Relaxed surfaces of Rb3AuO (Pm-3m)

Miller indices refer to the conventional cell with roughly a = 5.5 Å. A slab's termination, or an adsorbate's site, needn't be the most stable one. Unless it was free, the lattice is the bulk crystal's, which may come from another functional.

A (100) slab (3 Au, 3 O and 9 Rb atoms), relaxed in r2SCAN with the first 5 atoms held:
15
Lattice="5.5085 0 0 0 5.5085 0 0 0 29.6713" pbc="T T F"
Au 0 0 13.459
Rb 2.754 2.754 13.459
Rb 2.754 0 16.213
Rb 0 2.754 16.213
O 2.754 2.754 16.213
Rb 2.754 2.754 8.05
Au 0 0 8.377
O 2.754 2.754 10.653
Rb 2.754 0 10.762
Rb 0 2.754 10.762
Rb 2.754 2.754 18.977
Au 0 0 19.098
O 2.754 2.754 21.657
Rb 2.754 0 21.803
Rb 0 2.754 21.803

A (110) slab (4 Au, 4 O and 12 Rb atoms), relaxed in r2SCAN with the first 8 atoms held:
20
Lattice="5.5085 0 0 0 7.7902 0 0 0 31.4804" pbc="T T F"
Au 0 0 13.793
Rb 0 3.895 13.793
O 2.754 3.895 13.793
Rb 2.754 1.948 15.74
Rb 2.754 5.843 15.74
Rb 0 0 17.688
O 2.754 0 17.688
Au 0 3.895 17.688
Rb 2.754 2.179 8.492
Rb 0 7.365 9.842
O 2.754 0.126 9.926
Au 0 3.59 10.162
Rb 2.754 5.595 11.587
Rb 2.754 1.655 12.151
Rb 2.754 5.55 19.33
Rb 2.754 1.7 19.894
Au 0 7.485 21.319
Rb 0 3.469 21.638
O 2.754 4.021 21.554
Rb 2.754 6.074 22.989

A (100) slab (6 Au, 6 O and 18 Rb atoms), relaxed in r2SCAN with the first 14 atoms held:
30
Lattice="5.5085 0 0 0 11.017 0 0 0 32.4255" pbc="T T F"
Au 0 0 13.459
Rb 2.754 2.754 13.459
Au 0 5.509 13.459
Rb 2.754 8.263 13.459
Rb 2.754 0 16.213
Rb 0 2.754 16.213
O 2.754 2.754 16.213
Rb 2.754 5.509 16.213
Rb 0 8.263 16.213
O 2.754 8.263 16.213
Au 0 0 18.967
Rb 2.754 2.754 18.967
Au 0 5.509 18.967
Rb 2.754 8.263 18.967
Rb 2.754 3.053 8.032
Au 0 5.071 8.285
Rb 0 8.122 10.12
O 2.754 2.63 10.56
Rb 2.754 5.638 10.576
O 2.754 8.29 10.775
Rb 0 2.898 10.962
Rb 2.754 10.929 11.015
Rb 2.754 5.421 21.411
Rb 0 8.406 21.464
O 2.754 2.781 21.651
Rb 2.754 0.13 21.85
O 2.754 8.139 21.866
Rb 0 2.613 22.305
Au 0 10.579 24.14
Rb 2.754 8.562 24.393

A (211) slab (6 Au, 6 O and 18 Rb atoms), relaxed in r2SCAN with the first 12 atoms held:
30
Lattice="7.7902 0 0 0 9.541 0 0 0 29.393" pbc="T T F"
Rb 1.948 3.18 12.448
Rb 5.843 3.18 12.448
O 0 1.59 13.572
Au 0 6.361 13.572
Rb 3.895 6.361 13.572
Rb 1.948 0 14.697
Rb 5.843 0 14.697
Rb 0 3.18 15.821
Au 3.895 3.18 15.821
O 3.895 7.951 15.821
Rb 1.948 6.361 16.945
Rb 5.843 6.361 16.945
Rb 7.575 9.422 7.457
Au 7.754 2.848 9.232
O 0.142 7.834 9.226
Rb 3.741 2.905 9.303
Rb 2.442 6.823 9.995
Rb 6.359 5.96 10.114
O 3.931 4.716 11.081
Rb 7.67 9.493 11.339
Au 3.912 0.149 11.589
Au 0.017 9.392 17.804
Rb 3.775 0.048 18.054
O 0.036 4.825 18.312
Rb 2.464 3.581 19.279
Rb 6.338 2.718 19.398
Rb 7.636 6.636 20.09
O 4.037 1.707 20.167
Au 3.859 6.693 20.161
Rb 3.68 0.119 21.936

A (310) slab (12 Au, 12 O and 36 Rb atoms), relaxed in r2SCAN with the first 24 atoms held:
60
Lattice="11.017 0 0 0 17.4194 0 0 0 26.3517" pbc="T T F"
Rb 2.754 7.839 11.434
Rb 8.263 7.839 11.434
Rb 2.754 16.548 11.434
Rb 8.263 16.548 11.434
Rb 0 5.226 12.305
O 2.754 5.226 12.305
Rb 5.509 5.226 12.305
O 8.263 5.226 12.305
Au 0 13.936 12.305
Au 5.509 13.936 12.305
Rb 2.754 2.613 13.176
Rb 8.263 2.613 13.176
Rb 2.754 11.323 13.176
Rb 8.263 11.323 13.176
Rb 0 0 14.047
O 2.754 0 14.047
Rb 5.509 0 14.047
O 8.263 0 14.047
Au 0 8.71 14.047
Au 5.509 8.71 14.047
Rb 2.754 6.097 14.918
Rb 8.263 6.097 14.918
Rb 2.754 14.807 14.918
Rb 8.263 14.807 14.918
Rb 2.754 9.009 8.003
Rb 2.754 0.788 8.132
Rb 5.784 16.011 8.579
Rb 10.742 16.011 8.579
O 2.754 15.856 8.828
O 8.263 15.408 9.041
Au 0.16 6.85 9.192
Au 5.349 6.85 9.192
Rb 8.263 12.819 9.397
Rb 2.754 13.236 9.712
Rb 2.754 4.474 9.82
Rb 8.263 4.474 9.769
O 2.754 10.442 10.094
Au 0.195 1.841 10.585
Au 5.314 1.841 10.585
Rb 5.567 10.24 10.59
Rb 10.959 10.24 10.59
O 8.263 10.494 10.774
O 2.754 12.151 15.577
Au 5.703 3.385 15.767
Au 10.822 3.385 15.767
Rb 0.058 12.405 15.762
Rb 5.45 12.405 15.762
O 8.263 12.204 16.257
Rb 8.263 0.752 16.532
Rb 2.754 0.752 16.583
Rb 8.263 9.409 16.64
Rb 2.754 9.826 16.955
Au 5.668 15.795 17.16
Au 10.857 15.795 17.16
O 2.754 7.237 17.311
O 8.263 6.79 17.524
Rb 0.275 6.634 17.773
Rb 5.233 6.634 17.773
Rb 8.263 4.437 18.219
Rb 8.263 13.636 18.348
